Relaxed structures from a DFT study of these cases:
- bulk wurtzite Ga0.67Sc0.33N; ordered alloy with zigzag chains of the rarer cation, stress-free
- bulk rock-salt TiN; stress-free
- a shorted capacitor of wurtzite Ga0.67Sc0.33N (0001) between Ti-ended TiN(111) electrodes; 8 cation planes thick, ordered alloy with zigzag chains of the rarer cation, rock-salt TiN strained to fit the film, single domain

They can include metastable forms, forms that only their symmetry keeps from distorting, and reference structures, such as a clean host or a free molecule. Many lattices were held, and may come from another functional. Learned potentials proposed many of the starting structures, and made any amorphous part.

A periodic stack of film and electrode (16 Ga, 36 N, 8 Sc and 16 Ti atoms), relaxed in r2SCAN+rVV10 with its third lattice vector free:
76
Lattice="5.7246 0 0 -2.8623 4.9581 0 0.6227 0.8028 30.2596" pbc="T T T"
Ga -0.133 3.342 0.023
Sc 2.864 4.856 0.051
N 3.097 1.807 1.774
N 0.202 3.152 1.899
N 2.886 4.939 2.218
Sc -0.748 4.98 2.468
Ga -0.863 1.686 2.575
Ga 2.028 3.221 2.57
N 4.773 1.764 4.501
N 1.918 3.132 4.491
N -0.74 4.938 4.625
Sc 2.907 4.93 4.954
Ga 0.1 3.25 5.15
Ga 2.964 1.658 5.17
N 3.025 1.736 7.107
N 0.165 3.168 7.093
N 2.844 4.928 7.089
Sc -0.848 4.928 7.59
Ga 4.873 1.626 7.698
Ga 2.005 3.279 7.707
N 4.824 1.679 9.661
N 1.96 3.213 9.673
N -0.805 4.923 9.706
Ga 2.959 1.625 10.232
Ga 0.087 3.26 10.237
Sc 2.945 4.929 10.353
N 3.005 1.667 12.183
N 0.131 3.207 12.188
N 2.932 4.927 12.557
Ga 1.967 3.169 12.817
Ga 4.819 1.716 12.863
Sc -0.724 4.917 13.026
N 1.811 3.089 14.718
N 4.652 1.77 14.788
Sc 2.744 4.898 15.104
N -0.859 4.882 15.22
Ga 0.089 3.111 15.631
Ga 2.879 1.725 15.663
Ga 4.808 0.623 17.731
Ga 1.729 2.861 17.777
Sc -0.917 4.735 17.774
N 3.356 0.636 19.104
N 0.504 0.669 19.117
N -0.958 3.16 19.153
Ti 1.923 1.449 20.313
Ti 4.784 1.523 20.302
Ti 0.475 3.972 20.319
Ti 3.378 3.971 20.316
N 0.495 2.31 21.548
N 3.344 2.313 21.543
N -0.944 4.778 21.549
N 1.919 4.794 21.545
Ti 0.483 0.66 22.791
Ti 3.353 0.664 22.786
Ti -0.944 3.133 22.781
Ti 1.921 3.136 22.797
N 1.917 1.483 24.064
N 4.777 1.486 24.056
N 0.484 3.965 24.062
N 3.346 3.963 24.052
Ti 0.485 2.298 25.314
Ti 3.346 2.303 25.32
Ti -0.953 4.793 25.32
Ti 1.918 4.791 25.347
N 1.925 3.139 26.551
N 4.764 3.131 26.56
N 0.489 5.634 26.57
N 3.343 5.614 26.577
Ti 0.478 3.968 27.734
Ti 1.883 1.484 27.755
Ti 4.815 1.485 27.804
Ti 3.346 3.994 27.819
N -0.941 4.733 28.972
N 0.492 2.387 29.122
N 1.918 4.814 29.094
Ga 3.241 2.044 30.158
